Relaxed point defects in CdHgP4 (Pc)

Each is one defect in a periodic cell, named by the atoms that it adds and removes. Nearby atoms may have rearranged, and its site needn't be the most stable one. Unless it was free, the lattice is the bulk crystal's, which may come from another functional.

One Hg vacancy (Cd8Hg7P32, charge +1, atomic moments summing to 0.5 μB), loosely relaxed in r2SCAN+rVV10:
47
Lattice="0 -10.8247 0 0.0147 -5.4124 -9.8712 10.2879 -5.4124 -0.0155" pbc="T T T"
P 7.262 -19.113 -9.876
P 7.281 -13.697 -9.855
P 2.115 -13.64 -9.793
P 8.281 -15.265 -8.72
P 3.094 -15.234 -8.694
P 3.104 -9.835 -8.709
P 8.247 -9.837 -8.683
Cd 6.505 -17.105 -8.366
Cd 6.512 -11.711 -8.389
Cd 1.361 -6.329 -8.392
Cd 1.329 -11.653 -8.316
Hg 8.966 -14.296 -6.5
Hg 3.816 -8.842 -6.534
Hg 8.973 -8.842 -6.497
Hg 3.779 -14.318 -6.425
P 5.614 -12.485 -6.167
P 0.472 -12.443 -6.074
P 0.5 -7.07 -6.122
P 5.64 -7.063 -6.099
P 9.759 -10.914 -5.053
P 9.746 -16.298 -4.994
P 4.616 -10.937 -5.028
P 4.604 -5.517 -5.007
P 7.177 -13.365 -4.895
P 2.05 -7.977 -4.85
P 7.198 -7.95 -4.851
P 2.043 -13.361 -4.831
P 8.221 -11.817 -3.782
P 3.136 -11.841 -3.733
P 3.05 -6.407 -3.734
P 8.183 -6.361 -3.727
Cd 6.371 -15.336 -3.403
Cd 1.322 -10.02 -3.403
Cd 6.441 -10.008 -3.415
Cd 1.269 -4.571 -3.433
Hg 9.069 -12.81 -1.648
Hg 9.052 -7.391 -1.622
Hg 3.881 -7.338 -1.57
P 5.631 -9.163 -1.182
P 0.533 -9.19 -1.147
P 0.585 -3.721 -1.137
P 5.534 -3.65 -1.129
P 9.846 -10.731 -0.085
P 9.796 -5.325 -0.058
P 2.289 -2.812 -0.085
P 4.644 -10.704 -0.02
P 4.69 -5.327 -0.039

One Hg vacancy (Cd8Hg7P32, charge +3, atomic moments summing to 0.5 μB), relaxed in r2SCAN+rVV10:
47
Lattice="0 -10.8247 0 0.0147 -5.4124 -9.8712 10.2879 -5.4124 -0.0155" pbc="T T T"
P 7.266 -19.107 -9.871
P 4.716 -16.103 -9.813
P 7.284 -13.717 -9.847
P 2.134 -13.628 -9.799
P 3.082 -15.265 -8.734
P 8.304 -15.286 -8.718
P 3.089 -9.841 -8.686
P 8.228 -9.835 -8.67
Cd 6.501 -11.708 -8.425
Cd 1.323 -6.322 -8.36
Cd 6.567 -17.136 -8.302
Cd 1.324 -11.666 -8.298
Hg 3.842 -8.746 -6.6
Hg 9.002 -14.28 -6.529
Hg 8.948 -8.874 -6.489
Hg 3.822 -14.426 -6.445
P 5.622 -12.563 -6.213
P 0.404 -12.466 -6.091
P 0.508 -7.067 -6.1
P 5.671 -7.075 -6.051
P 9.698 -16.312 -4.995
P 4.701 -11.011 -5.031
P 9.768 -10.905 -5.037
P 4.628 -5.527 -4.975
P 2.04 -13.392 -4.936
P 7.205 -13.382 -4.916
P 2.074 -7.974 -4.852
P 7.206 -7.979 -4.805
P 2.976 -11.677 -4.065
P 8.228 -11.836 -3.786
P 3.056 -6.402 -3.724
P 8.179 -6.378 -3.694
Cd 6.39 -15.318 -3.402
Cd 1.184 -9.915 -3.406
Cd 1.28 -4.57 -3.402
Cd 6.52 -10.018 -3.337
Hg 9.061 -12.808 -1.647
Hg 3.878 -7.335 -1.573
Hg 9.04 -7.345 -1.565
P 5.618 -9.156 -1.171
P 0.526 -9.165 -1.114
P 0.577 -3.712 -1.118
P 5.557 -3.638 -1.126
P 9.86 -10.748 -0.092
P 4.667 -5.299 -0.057
P 9.791 -5.311 -0.031
P 2.258 -2.805 -0.047

One Cd vacancy (Cd7Hg8P32, charge +2), relaxed in r2SCAN+rVV10:
47
Lattice="0 -10.8247 0 0.0147 -5.4124 -9.8712 10.2879 -5.4124 -0.0155" pbc="T T T"
P 7.245 -19.095 -9.866
P 7.318 -13.652 -9.81
P 2.164 -8.254 -9.804
P 9.967 -16.171 -9.738
P 2.057 -13.532 -9.674
P 4.72 -10.635 -9.738
P 8.285 -15.278 -8.708
P 3.066 -15.193 -8.7
P 3.019 -9.921 -8.699
P 8.288 -9.826 -8.746
Cd 6.453 -17.087 -8.4
Cd 1.347 -6.243 -8.367
Cd 6.589 -11.699 -8.258
Hg 3.856 -14.311 -6.529
Hg 9.007 -8.85 -6.545
Hg 8.972 -14.358 -6.429
Hg 3.803 -8.973 -6.385
P 0.54 -12.433 -6.235
P 5.627 -7.1 -6.174
P 0.454 -7.046 -6.151
P 5.63 -12.523 -6.073
P 4.624 -5.536 -5.066
P 9.796 -16.364 -5.03
P 4.599 -10.963 -4.977
P 9.758 -10.894 -5.047
P 2.013 -13.375 -4.947
P 7.193 -8.011 -4.919
P 1.98 -7.946 -4.861
P 7.195 -13.398 -4.827
P 3.013 -11.83 -3.753
P 8.228 -11.794 -3.761
P 8.237 -6.459 -3.797
P 3.105 -6.434 -3.776
Cd 6.44 -15.491 -3.456
Cd 1.265 -9.982 -3.428
Cd 6.41 -9.982 -3.432
Cd 1.297 -4.621 -3.409
Hg 3.872 -12.772 -1.612
Hg 9.086 -12.754 -1.6
Hg 9.05 -7.39 -1.624
Hg 3.802 -7.398 -1.547
P 5.698 -9.135 -1.152
P 5.642 -3.755 -1.227
P 0.594 -9.117 -1.135
P 0.528 -3.795 -1.124
P 4.635 -10.682 -0.083
P 9.836 -5.304 -0.131

One Cd vacancy (Cd7Hg8P32, charge +4), loosely relaxed in r2SCAN+rVV10:
47
Lattice="0 -10.8247 0 0.0147 -5.4124 -9.8712 10.2879 -5.4124 -0.0155" pbc="T T T"
P 7.298 -13.568 -9.85
P 10 -16.027 -9.671
P 2.082 -13.485 -9.623
P 4.724 -10.501 -9.582
P 8.233 -15.256 -8.818
P 8.281 -9.821 -8.772
P 3.049 -15.205 -8.698
P 2.888 -9.949 -8.726
Cd 6.437 -17.124 -8.421
Cd 1.325 -6.251 -8.411
Cd 6.631 -11.674 -8.237
Hg 4.091 -14.338 -6.646
Hg 8.819 -9.01 -6.516
Hg 8.973 -14.419 -6.424
Hg 3.836 -9.02 -6.383
P 0.465 -7.103 -6.208
P 5.616 -7.107 -6.199
P 5.691 -12.503 -6.064
P 0.397 -12.7 -5.837
P 9.793 -10.941 -5.097
P 4.628 -5.543 -5.089
P 2.204 -13.292 -4.989
P 9.853 -16.359 -4.944
P 4.679 -10.948 -4.949
P 1.998 -7.969 -4.924
P 7.159 -7.988 -4.909
P 7.207 -13.428 -4.809
P 8.259 -11.816 -3.796
P 3.101 -6.455 -3.816
P 8.17 -6.401 -3.813
P 3.066 -11.747 -3.719
Cd 6.354 -15.474 -3.424
Cd 6.483 -9.977 -3.383
Cd 1.314 -9.91 -3.355
Cd 1.294 -4.702 -3.425
Hg 9.066 -12.957 -1.768
Hg 9.014 -7.314 -1.664
Hg 3.878 -12.707 -1.565
Hg 3.731 -7.475 -1.599
P 5.679 -9.099 -1.155
P 0.461 -3.715 -1.223
P 5.594 -3.726 -1.183
P 0.618 -9.088 -1.075
P 4.644 -10.655 -0.064
P 9.836 -5.285 -0.145
P 7.26 -13.666 -0.036
P 2.095 -2.842 -0.003

One Cd vacancy (Cd7Hg8P32, charge +1, atomic moments summing to 0.5 μB), loosely relaxed in r2SCAN+rVV10:
47
Lattice="0 -10.8247 0 0.0147 -5.4124 -9.8712 10.2879 -5.4124 -0.0155" pbc="T T T"
P 7.253 -19.096 -9.851
P 9.969 -16.15 -9.772
P 7.304 -13.659 -9.818
P 4.688 -10.656 -9.764
P 2.147 -8.255 -9.842
P 2.07 -13.586 -9.649
P 8.286 -15.269 -8.708
P 3.093 -15.237 -8.684
P 2.973 -9.926 -8.712
P 8.282 -9.834 -8.725
Cd 6.477 -17.095 -8.37
Cd 1.344 -6.267 -8.358
Cd 6.554 -11.693 -8.276
Hg 9.082 -8.766 -6.56
Hg 3.807 -14.311 -6.484
Hg 8.969 -14.376 -6.404
Hg 3.778 -8.962 -6.439
P 0.58 -12.346 -6.293
P 5.62 -7.107 -6.153
P 5.639 -12.525 -6.075
P 0.472 -7.064 -6.122
P 9.757 -10.892 -5.068
P 9.792 -16.377 -5.014
P 4.618 -10.946 -5.005
P 4.622 -5.541 -5.048
P 1.99 -13.354 -4.935
P 7.21 -8.008 -4.923
P 7.199 -13.393 -4.813
P 2.011 -7.965 -4.846
P 3.041 -11.827 -3.773
P 8.238 -11.784 -3.754
P 8.207 -6.439 -3.786
P 3.086 -6.419 -3.749
Cd 1.295 -4.583 -3.456
Cd 6.423 -15.472 -3.44
Cd 1.273 -10.001 -3.422
Cd 6.424 -9.979 -3.44
Hg 3.893 -12.752 -1.614
Hg 9.085 -12.801 -1.605
Hg 9.035 -7.393 -1.637
Hg 3.788 -7.412 -1.532
P 5.682 -9.142 -1.16
P 0.516 -3.772 -1.166
P 5.636 -3.757 -1.199
P 0.601 -9.152 -1.127
P 4.668 -10.706 -0.064
P 9.824 -5.318 -0.113

One Cd vacancy (Cd7Hg8P32, charge +3, atomic moments summing to 0.5 μB), relaxed in r2SCAN+rVV10:
47
Lattice="0 -10.8247 0 0.0147 -5.4124 -9.8712 10.2879 -5.4124 -0.0155" pbc="T T T"
P 7.244 -19.097 -9.872
P 2.134 -8.222 -9.861
P 9.963 -16.124 -9.846
P 7.301 -13.636 -9.85
P 4.685 -10.57 -9.689
P 2.075 -13.503 -9.629
P 8.274 -15.263 -8.768
P 8.252 -9.857 -8.77
P 3.05 -15.208 -8.703
P 2.912 -9.918 -8.741
Cd 6.478 -17.089 -8.421
Cd 1.326 -6.255 -8.373
Cd 6.562 -11.72 -8.295
Hg 4.05 -14.351 -6.622
Hg 8.952 -14.325 -6.526
Hg 8.804 -9.038 -6.514
Hg 3.805 -8.984 -6.432
P 0.472 -7.08 -6.155
P 5.614 -7.098 -6.206
P 5.701 -12.517 -6.059
P 0.363 -12.718 -5.766
P 4.637 -5.54 -5.075
P 9.828 -16.333 -4.966
P 2.203 -13.282 -4.975
P 4.678 -10.935 -4.991
P 9.793 -10.927 -5.039
P 2.007 -7.961 -4.886
P 7.147 -7.98 -4.909
P 7.247 -13.422 -4.807
P 8.26 -11.803 -3.751
P 3.113 -6.436 -3.79
P 8.182 -6.403 -3.808
P 3.084 -11.733 -3.735
Cd 6.39 -15.46 -3.436
Cd 6.469 -9.982 -3.409
Cd 1.303 -9.913 -3.353
Cd 1.322 -4.658 -3.402
Hg 9.018 -7.344 -1.663
Hg 9.068 -12.849 -1.634
Hg 3.903 -12.724 -1.594
Hg 3.785 -7.444 -1.573
P 5.673 -9.131 -1.174
P 0.496 -3.712 -1.2
P 5.608 -3.737 -1.212
P 0.603 -9.106 -1.073
P 4.639 -10.665 -0.075
P 9.835 -5.311 -0.122

One Cd vacancy (Cd7Hg8P32, charge -1, atomic moments summing to 0.5 μB), relaxed in r2SCAN+rVV10:
47
Lattice="0 -10.8247 0 0.0147 -5.4124 -9.8712 10.2879 -5.4124 -0.0155" pbc="T T T"
P 4.659 -10.716 -9.873
P 7.285 -19.078 -9.811
P 9.92 -16.155 -9.807
P 7.267 -13.653 -9.802
P 2.118 -8.323 -9.833
P 2.02 -13.619 -9.63
P 3.091 -15.265 -8.711
P 8.282 -15.238 -8.702
P 2.953 -9.976 -8.69
P 8.271 -9.82 -8.681
Cd 6.472 -17.066 -8.352
Cd 1.335 -6.302 -8.391
Cd 6.474 -11.645 -8.324
Hg 3.77 -8.882 -6.61
Hg 9.164 -8.706 -6.593
Hg 3.794 -14.302 -6.502
Hg 8.986 -14.369 -6.383
P 0.621 -12.302 -6.266
P 5.644 -12.496 -6.089
P 0.5 -7.082 -6.122
P 5.63 -7.085 -6.123
P 9.772 -10.904 -5.091
P 9.807 -16.37 -4.99
P 4.619 -10.914 -5.03
P 4.622 -5.529 -5.008
P 2.019 -13.347 -4.905
P 2.064 -7.976 -4.859
P 7.233 -7.995 -4.924
P 7.198 -13.365 -4.813
P 3.087 -11.828 -3.757
P 8.253 -11.772 -3.754
P 8.203 -6.43 -3.772
P 3.089 -6.437 -3.719
Cd 1.306 -4.59 -3.477
Cd 6.427 -15.441 -3.414
Cd 1.317 -10.004 -3.414
Cd 6.42 -9.965 -3.444
Hg 9.094 -12.864 -1.637
Hg 3.885 -12.825 -1.601
Hg 9.012 -7.398 -1.614
Hg 3.746 -7.333 -1.42
P 5.655 -9.153 -1.168
P 0.485 -3.792 -1.199
P 0.587 -9.202 -1.137
P 5.672 -3.778 -1.144
P 4.677 -10.741 -0.081
P 9.794 -5.331 -0.086

One P vacancy (Cd8Hg8P31, charge +1), relaxed in r2SCAN+rVV10:
47
Lattice="0 -10.8247 0 0.0147 -5.4124 -9.8712 10.2879 -5.4124 -0.0155" pbc="T T T"
P 7.313 -19.091 -9.817
P 4.708 -16.196 -9.85
P 2.114 -13.739 -9.817
P 7.248 -13.678 -9.809
P 9.844 -10.785 -9.837
P 1.875 -8.546 -9.761
P 8.638 -15.169 -9.019
P 3.089 -15.292 -8.646
P 3.143 -9.873 -8.575
P 8.235 -9.844 -8.65
Cd 1.311 -11.7 -8.454
Cd 6.689 -16.998 -8.386
Cd 6.439 -11.676 -8.313
Cd 1.391 -6.387 -8.337
Hg 9.01 -14.287 -6.663
Hg 8.95 -8.88 -6.451
Hg 3.738 -14.341 -6.415
Hg 3.88 -8.812 -6.441
P 0.48 -12.489 -6.146
P 5.565 -12.529 -6.112
P 0.521 -7.048 -6.059
P 5.654 -6.993 -6.128
P 9.771 -16.304 -5.113
P 7.22 -13.429 -4.97
P 4.584 -10.964 -4.983
P 9.765 -10.922 -4.978
P 4.601 -5.484 -4.958
P 7.162 -7.957 -4.861
P 1.964 -13.405 -4.796
P 2.072 -7.937 -4.79
P 8.213 -17.179 -3.855
P 8.189 -11.865 -3.792
P 3.035 -11.85 -3.706
P 3.046 -6.355 -3.659
Cd 1.282 -10.018 -3.473
Cd 6.417 -15.363 -3.422
Cd 6.405 -10.031 -3.422
Cd 1.141 -4.557 -3.212
Hg 9.012 -13.098 -1.817
Hg 3.911 -7.42 -1.569
Hg 3.738 -12.885 -1.51
Hg 8.609 -6.939 -1.534
P 0.542 -9.309 -1.156
P 5.663 -9.227 -1.149
P 5.636 -3.763 -1.123
P 0.205 -4.59 -0.416
P 4.648 -5.335 -0.015

One P vacancy (Cd8Hg8P31, charge +3), loosely relaxed in r2SCAN+rVV10:
47
Lattice="0 -10.8247 0 0.0147 -5.4124 -9.8712 10.2879 -5.4124 -0.0155" pbc="T T T"
P 7.299 -19.107 -9.86
P 4.643 -10.698 -9.861
P 4.737 -16.182 -9.837
P 2.153 -13.73 -9.806
P 7.24 -13.616 -9.787
P 9.846 -10.796 -9.847
P 8.531 -15.115 -8.864
P 3.038 -9.837 -8.733
P 8.23 -9.849 -8.672
P 3.111 -15.292 -8.642
Cd 6.704 -17.031 -8.403
Cd 1.343 -11.785 -8.333
Cd 6.447 -11.646 -8.277
Cd 1.395 -6.333 -8.302
Hg 8.966 -14.29 -6.511
Hg 8.938 -8.906 -6.473
Hg 3.784 -14.315 -6.446
Hg 3.833 -8.898 -6.343
P 5.646 -7.06 -6.207
P 0.45 -12.507 -6.106
P 5.572 -12.517 -6.102
P 0.505 -7.077 -6.067
P 9.752 -16.315 -5.073
P 4.608 -5.535 -5.051
P 4.606 -10.948 -4.985
P 9.743 -10.94 -4.998
P 7.177 -13.402 -4.902
P 7.152 -7.987 -4.902
P 2.017 -13.364 -4.842
P 2.031 -7.975 -4.786
P 8.172 -17.213 -3.865
P 8.181 -11.841 -3.754
P 3.029 -11.8 -3.73
P 3.107 -6.414 -3.707
Cd 6.373 -15.41 -3.467
Cd 1.326 -4.581 -3.507
Cd 1.243 -10.022 -3.423
Cd 6.424 -9.994 -3.418
Hg 9.014 -13.107 -1.826
Hg 3.99 -12.732 -1.626
Hg 3.925 -7.489 -1.62
Hg 8.608 -6.945 -1.552
P 5.629 -3.775 -1.174
P 0.539 -9.281 -1.118
P 5.695 -9.223 -1.129
P 0.147 -4.593 -0.021
P 1.774 -3.064 -0.006

One P vacancy (Cd8Hg8P31, charge -1), relaxed in r2SCAN+rVV10:
47
Lattice="0 -10.8247 0 0.0147 -5.4124 -9.8712 10.2879 -5.4124 -0.0155" pbc="T T T"
P 2.144 -13.658 -9.787
P 9.8 -10.725 -9.839
P 7.14 -13.57 -9.741
P 2.274 -8.375 -9.687
Cd 5.716 -11.054 -8.847
P 3.139 -15.248 -8.686
P 8.175 -15.189 -8.686
P 8.153 -9.793 -8.682
P 3.195 -10 -8.52
Cd 6.446 -17.119 -8.399
Cd 1.408 -6.306 -8.351
Cd 1.282 -11.613 -8.313
Hg 9.007 -14.269 -6.503
Hg 3.93 -14.217 -6.511
Hg 8.96 -8.888 -6.509
Hg 3.682 -8.919 -6.353
P 5.638 -12.29 -6.258
P 0.505 -12.514 -6.09
P 0.549 -7.052 -6.066
P 5.621 -7.106 -6.119
P 9.813 -16.338 -5.019
P 7.184 -13.28 -5.006
P 9.816 -10.883 -5.022
P 4.675 -5.492 -5.042
P 2.086 -13.411 -4.858
P 4.614 -10.924 -4.934
P 7.212 -7.949 -4.852
P 2.044 -7.908 -4.715
P 8.25 -11.801 -3.806
P 3.112 -11.907 -3.663
P 8.258 -6.394 -3.744
P 3.129 -6.307 -3.708
Cd 6.529 -15.316 -3.516
Cd 1.329 -10.076 -3.363
Cd 6.484 -9.998 -3.437
Cd 1.279 -4.535 -3.345
Hg 9.086 -12.795 -1.651
Hg 3.88 -7.619 -1.746
Hg 4.004 -13.16 -1.643
Hg 8.997 -7.33 -1.486
P 5.701 -9.255 -1.161
P 5.825 -4.005 -1.183
P 0.526 -9.207 -1.112
P 0.578 -3.729 -1.059
P 7.286 -13.653 -0.066
P 4.622 -10.799 -0.117
P 9.753 -10.69 -0.066

One P vacancy (Cd8Hg8P31, charge -3), loosely relaxed in r2SCAN+rVV10:
47
Lattice="0 -10.8247 0 0.0147 -5.4124 -9.8712 10.2879 -5.4124 -0.0155" pbc="T T T"
P 4.655 -16.255 -9.866
P 2.144 -13.691 -9.87
P 9.702 -10.752 -9.812
P 7.154 -13.735 -9.694
P 2.189 -8.289 -9.714
Cd 5.354 -11.002 -9.409
P 8.28 -15.318 -8.713
P 3.1 -15.234 -8.679
P 8.01 -9.844 -8.714
P 3.128 -9.851 -8.5
Cd 6.489 -17.148 -8.311
Cd 1.376 -11.672 -8.346
Cd 1.339 -6.259 -8.343
Hg 9.041 -14.261 -6.572
Hg 8.892 -8.933 -6.55
Hg 3.963 -14.21 -6.528
P 5.687 -12.302 -6.298
Hg 3.676 -8.901 -6.295
P 0.478 -12.543 -6.121
P 5.622 -7.108 -6.05
P 0.595 -7.066 -6.044
P 9.788 -16.368 -5.039
P 7.205 -13.324 -5.035
P 4.634 -10.952 -4.974
P 9.838 -10.898 -5.032
P 4.653 -5.496 -4.991
P 2.075 -13.423 -4.878
P 7.197 -7.983 -4.792
P 2.052 -7.904 -4.629
P 8.275 -11.837 -3.835
P 3.077 -11.881 -3.724
P 8.259 -6.419 -3.718
P 3.186 -6.376 -3.588
Cd 6.527 -15.324 -3.492
Cd 1.292 -10.08 -3.378
Cd 6.468 -10.082 -3.414
Cd 1.355 -4.581 -3.354
Hg 9.172 -12.842 -1.706
Hg 3.923 -12.903 -1.579
Hg 8.905 -7.396 -1.446
P 5.823 -14.482 -1.262
Hg 4.236 -7.239 -1.348
P 5.742 -9.401 -1.134
P 0.511 -9.291 -1.094
P 0.557 -3.73 -1.102
P 7.367 -13.556 -0.056
P 9.86 -10.759 -0.104

One P vacancy (Cd8Hg8P31, charge +2, atomic moments summing to 0.5 μB), loosely relaxed in r2SCAN+rVV10:
47
Lattice="0 -10.8247 0 0.0147 -5.4124 -9.8712 10.2879 -5.4124 -0.0155" pbc="T T T"
P 4.653 -10.731 -9.872
P 7.298 -19.096 -9.835
P 4.719 -16.2 -9.841
P 2.129 -13.74 -9.794
P 7.238 -13.653 -9.784
P 9.839 -10.785 -9.843
P 1.818 -8.522 -9.847
P 8.576 -15.137 -8.899
P 3.086 -9.852 -8.666
P 8.231 -9.84 -8.66
P 3.095 -15.309 -8.639
Cd 6.705 -17.004 -8.392
Cd 1.293 -11.732 -8.4
Cd 6.45 -11.661 -8.289
Cd 1.388 -6.393 -8.343
Hg 8.973 -14.275 -6.56
Hg 8.953 -8.887 -6.464
Hg 3.779 -14.315 -6.449
Hg 3.845 -8.869 -6.409
P 5.656 -7.035 -6.18
P 0.462 -12.483 -6.125
P 5.581 -12.513 -6.093
P 0.513 -7.06 -6.065
P 9.755 -16.305 -5.081
P 4.601 -10.942 -4.982
P 9.758 -10.926 -4.99
P 4.611 -5.519 -5.018
P 7.202 -13.402 -4.907
P 7.16 -7.976 -4.886
P 2.009 -13.361 -4.841
P 2.051 -7.965 -4.795
P 8.19 -17.203 -3.853
P 8.192 -11.834 -3.755
P 3.037 -11.813 -3.721
P 3.099 -6.406 -3.689
Cd 1.309 -4.566 -3.453
Cd 6.393 -15.392 -3.445
Cd 1.26 -10.016 -3.442
Cd 6.416 -9.998 -3.413
Hg 9.019 -13.093 -1.809
Hg 3.867 -12.816 -1.571
Hg 3.909 -7.454 -1.569
Hg 8.602 -6.954 -1.532
P 0.541 -9.289 -1.134
P 5.674 -9.23 -1.129
P 5.63 -3.776 -1.147
P 0.118 -4.62 -0.219

One P vacancy (Cd8Hg8P31, charge -2, atomic moments summing to 0.5 μB), relaxed in r2SCAN+rVV10:
47
Lattice="0 -10.8247 0 0.0147 -5.4124 -9.8712 10.2879 -5.4124 -0.0155" pbc="T T T"
P 2.143 -13.673 -9.798
P 9.754 -10.739 -9.823
P 7.168 -13.662 -9.693
P 2.216 -8.325 -9.696
Cd 5.386 -11.056 -9.371
P 8.248 -15.269 -8.694
P 3.124 -15.242 -8.663
P 8.043 -9.866 -8.715
P 3.131 -9.914 -8.501
Cd 6.479 -17.137 -8.349
Cd 1.315 -11.646 -8.306
Cd 1.366 -6.277 -8.33
Hg 9.036 -14.267 -6.533
Hg 3.976 -14.186 -6.519
Hg 8.892 -8.945 -6.548
P 5.69 -12.281 -6.291
Hg 3.714 -8.918 -6.315
P 0.476 -12.553 -6.102
P 5.63 -7.109 -6.079
P 0.589 -7.064 -6.033
P 9.798 -16.368 -5.027
P 7.203 -13.302 -5.025
P 4.634 -10.951 -4.95
P 9.829 -10.897 -5.015
P 4.667 -5.494 -5.02
P 2.085 -13.421 -4.873
P 7.204 -7.98 -4.816
P 2.071 -7.909 -4.656
P 8.262 -11.827 -3.81
P 3.082 -11.888 -3.701
P 8.258 -6.421 -3.725
P 3.176 -6.334 -3.629
Cd 6.547 -15.326 -3.539
Cd 1.306 -10.075 -3.372
Cd 6.47 -10.048 -3.411
Cd 1.327 -4.556 -3.356
Hg 9.141 -12.823 -1.671
Hg 3.941 -12.962 -1.579
Hg 4.072 -7.381 -1.487
Hg 8.953 -7.369 -1.456
P 5.818 -14.582 -1.287
P 5.734 -9.31 -1.129
P 0.529 -9.249 -1.096
P 0.567 -3.732 -1.088
P 7.325 -13.613 -0.055
P 9.822 -10.733 -0.086
P 4.638 -10.809 -0.045

One interstitial Hg atom (Cd8Hg9P32, charge +2), loosely relaxed in r2SCAN+rVV10:
49
Lattice="0 -10.8247 0 0.0147 -5.4124 -9.8712 10.2879 -5.4124 -0.0155" pbc="T T T"
P 7.312 -19.026 -9.878
P 9.916 -10.723 -9.857
P 2.072 -8.227 -9.84
P 8.311 -15.167 -8.822
P 3.286 -14.94 -8.756
P 3.093 -9.796 -8.712
P 8.272 -9.768 -8.726
Cd 6.497 -17.05 -8.407
Cd 1.322 -11.638 -8.418
Cd 6.503 -11.59 -8.402
Cd 0.053 -8.13 -8.226
Hg 1.508 -5.528 -7.888
Hg 3.889 -8.787 -6.57
Hg 8.943 -8.75 -6.558
Hg 3.931 -14.156 -6.442
Hg 8.512 -14.619 -6.201
P 0.515 -12.43 -6.167
P 5.69 -6.997 -6.156
P 5.654 -12.32 -6.148
P 0.576 -6.945 -6.032
P 9.711 -10.836 -5.072
P 4.682 -5.42 -5.085
P 9.839 -16.326 -4.986
P 4.631 -10.794 -5.029
P 2.082 -13.301 -4.91
P 2.138 -7.894 -4.879
P 7.224 -7.9 -4.875
P 7.06 -13.251 -4.782
P 8.252 -11.754 -3.751
P 3.092 -11.736 -3.785
P 3.147 -6.299 -3.802
P 8.242 -17.174 -3.747
Cd 1.331 -4.536 -3.569
Cd 6.473 -9.931 -3.465
Cd 6.411 -15.398 -3.398
Cd 1.369 -9.906 -3.441
Hg 9.091 -12.893 -1.71
Hg 3.99 -12.693 -1.659
Hg 9.123 -7.395 -1.683
Hg 3.968 -7.28 -1.673
P 0.572 -3.811 -1.302
P 0.576 -9.209 -1.169
P 5.696 -9.101 -1.232
P 5.655 -3.703 -1.169
P 9.815 -10.766 -0.215
P 4.708 -10.647 -0.097
P 2.145 -8.125 -0.062
P 4.66 -5.268 -0.07
P 7.278 -8.167 -0.025

One interstitial Hg atom (Cd8Hg9P32, charge +4), loosely relaxed in r2SCAN+rVV10:
49
Lattice="0 -10.8247 0 0.0147 -5.4124 -9.8712 10.2879 -5.4124 -0.0155" pbc="T T T"
P 2.052 -8.183 -9.846
P 9.988 -10.547 -9.531
P 8.326 -15.098 -8.837
P 3.358 -14.918 -8.795
P 3.047 -9.768 -8.7
P 8.185 -9.753 -8.738
Cd 6.534 -16.983 -8.385
Cd 1.328 -11.659 -8.439
Cd 6.407 -11.651 -8.428
Cd 0.022 -7.998 -8.269
Hg 1.84 -5.512 -7.571
Hg 3.852 -8.784 -6.572
Hg 3.947 -14.12 -6.437
Hg 8.957 -8.858 -6.416
Hg 8.491 -14.616 -6.256
P 0.496 -12.466 -6.212
P 5.647 -6.984 -6.191
P 5.662 -12.3 -6.139
P 0.6 -6.966 -6.01
P 9.811 -16.339 -5.062
P 4.672 -5.41 -5.079
P 9.739 -10.864 -5.024
P 4.595 -10.788 -5.04
P 2.063 -13.316 -4.932
P 7.148 -7.906 -4.907
P 7.062 -13.276 -4.795
P 2.139 -7.932 -4.839
P 8.22 -17.181 -3.807
P 3.072 -11.758 -3.797
P 8.233 -11.772 -3.76
P 3.153 -6.312 -3.799
Cd 1.377 -4.543 -3.569
Cd 6.437 -9.963 -3.48
Cd 6.399 -15.393 -3.361
Cd 1.315 -9.974 -3.447
Hg 9.186 -7.686 -1.994
Hg 9.077 -12.853 -1.711
Hg 3.991 -12.669 -1.672
Hg 3.957 -7.279 -1.674
P 5.715 -9.074 -1.251
P 0.63 -3.883 -1.288
P 0.512 -9.217 -1.167
P 5.644 -3.672 -1.141
P 9.799 -10.768 -0.194
P 4.757 -10.645 -0.118
P 2.121 -8.161 -0.101
P 7.332 -8.115 -0.111
P 4.611 -5.232 -0.073
P 7.295 -13.548 -0.012

One interstitial Hg atom (Cd8Hg9P32, charge -2), relaxed in r2SCAN+rVV10:
49
Lattice="0 -10.8247 0 0.0147 -5.4124 -9.8712 10.2879 -5.4124 -0.0155" pbc="T T T"
P 4.659 -10.873 -9.862
P 2.156 -8.349 -9.854
P 7.186 -19.244 -9.848
P 7.326 -13.611 -9.843
P 2.177 -13.746 -9.724
P 3.222 -15.36 -8.68
P 8.215 -15.189 -8.692
P 3.13 -9.868 -8.653
P 8.261 -9.877 -8.658
Cd 6.431 -17.114 -8.394
Cd 1.33 -6.426 -8.38
Cd 1.346 -11.668 -8.336
Cd 6.525 -11.695 -8.292
Hg 8.76 -18.232 -7.277
Hg 0.693 -14.829 -7.015
Hg 9 -14.375 -6.444
Hg 3.826 -14.317 -6.389
Hg 3.826 -8.93 -6.415
P 5.663 -12.518 -6.062
P 5.594 -7.1 -6.078
P 0.505 -7.201 -6.046
P 0.717 -12.217 -5.904
P 9.682 -10.995 -5.11
P 4.721 -10.923 -4.954
P 7.275 -8.019 -4.973
P 4.571 -5.569 -4.967
P 9.837 -16.224 -4.792
P 7.187 -13.455 -4.811
P 2.054 -8.043 -4.761
P 2.156 -13.27 -4.658
P 8.206 -6.481 -3.766
P 8.254 -11.909 -3.706
P 3.026 -6.438 -3.679
P 3.239 -11.756 -3.585
Cd 6.433 -15.521 -3.458
Cd 6.589 -9.973 -3.459
Cd 1.195 -4.619 -3.511
Cd 1.411 -10.009 -3.23
Hg 9.122 -7.426 -1.663
Hg 4.029 -12.946 -1.573
Hg 3.879 -7.479 -1.577
Hg 9.002 -12.885 -1.524
P 5.745 -9.171 -1.215
P 5.655 -3.99 -1.188
P 0.521 -3.858 -1.183
P 0.532 -9.227 -1.046
P 4.731 -10.746 -0.156
P 9.764 -5.413 -0.074
P 9.784 -10.766 -0.035
